Relaxed structures: Fm-3m MgS(100) on Pcca BiGaO3(001)

2 cells of MgS(100) on 1 of BiGaO3(001), with [010] along [010]; the film is strained by +4.5% and −0.7% in the plane and −0.8% along its normal. The learned potential PET-MAD placed the film on the substrate, for up to three pairs of terminations. DFT then relaxed up to 6 Å on each side of the interface, with the rest of the substrate held and the rest of the film rigid, and the same atoms of each slab alone.

The interface (8 Bi, 8 Ga, 14 Mg, 24 O and 14 S atoms), relaxed in r2SCAN+rVV10:
68
Lattice="5.1431 0 0 0 5.4134 0 0 0 50.4" pbc="T T F"
O 3.397 3.028 6.725
Bi 4.869 4.145 7.735
Ga 2.709 2.04 8.066
O 0.915 2.176 8.382
O 3.631 0.543 8.654
O 3.619 3.261 9.35
O 0.881 4.848 9.846
Bi 5.062 1.34 10.153
Ga 2.452 4.161 10.495
O 1.88 2.678 11.509
O 3.313 5.403 11.569
Ga 2.572 1.353 12.621
Bi 0 4.06 12.887
O 1.187 0.512 13.508
O 3.956 2.194 13.508
O 1.187 3.219 14.515
O 3.956 4.901 14.515
Bi 0 1.353 15.137
Ga 2.572 4.06 15.402
O 1.854 0 16.481
O 3.289 2.707 16.481
Ga 2.572 1.353 17.56
Bi 0 4.06 17.825
O 3.956 0.512 18.447
O 1.187 2.194 18.447
O 3.956 3.219 19.454
O 1.187 4.901 19.454
Bi 0 1.353 20.076
Ga 2.572 4.06 20.341
O 1.824 2.705 21.4
O 3.255 5.386 21.457
Ga 2.679 1.455 22.465
Bi 0.084 4.058 22.79
O 4.246 2.158 23.12
O 1.52 0.539 23.604
O 1.502 3.264 24.289
O 4.241 4.883 24.585
Ga 2.44 4.739 24.864
Bi 0.218 1.473 25.216
O 1.839 0.428 26.167
Mg 1.931 0.485 28.135
S 1.895 3.201 28.081
S 4.478 0.549 28.167
Mg 4.463 3.323 28.357
Mg 4.482 0.557 30.74
Mg 1.901 3.222 30.704
S 1.909 0.523 30.751
S 4.474 3.249 30.794
Mg 1.906 0.535 33.329
S 4.477 0.535 33.329
S 1.906 3.241 33.329
Mg 4.477 3.241 33.329
S 1.906 0.535 35.899
Mg 4.477 0.535 35.899
Mg 1.906 3.241 35.899
S 4.477 3.241 35.899
Mg 1.906 0.535 38.468
S 4.477 0.535 38.468
S 1.906 3.241 38.468
Mg 4.477 3.241 38.468
S 1.905 0.53 41.009
S 4.477 3.237 41.009
Mg 4.477 0.537 41.083
Mg 1.906 3.244 41.083
Mg 1.904 0.538 43.494
Mg 4.476 3.245 43.494
S 4.476 0.531 43.673
S 1.905 3.238 43.673

The strained slab of Fm-3m MgS(100) alone (14 Mg and 14 S atoms), relaxed in r2SCAN+rVV10:
28
Lattice="5.1431 0 0 0 5.4134 0 0 0 28.8" pbc="T T F"
S 4.476 0.545 6.612
S 1.905 3.252 6.612
Mg 1.905 0.548 6.794
Mg 4.476 3.255 6.794
Mg 4.477 0.548 9.214
Mg 1.905 3.255 9.214
S 1.905 0.547 9.278
S 4.477 3.254 9.278
Mg 1.906 0.55 11.83
S 4.478 0.55 11.83
S 1.906 3.257 11.83
Mg 4.478 3.257 11.83
S 1.906 0.55 14.4
Mg 4.478 0.55 14.4
Mg 1.906 3.257 14.4
S 4.478 3.257 14.4
Mg 1.906 0.55 16.97
S 4.478 0.55 16.97
S 1.906 3.257 16.97
Mg 4.478 3.257 16.97
S 1.906 0.546 19.51
S 4.477 3.253 19.51
Mg 4.478 0.553 19.584
Mg 1.906 3.26 19.584
Mg 1.904 0.554 21.996
Mg 4.476 3.26 21.996
S 4.477 0.547 22.174
S 1.905 3.254 22.174
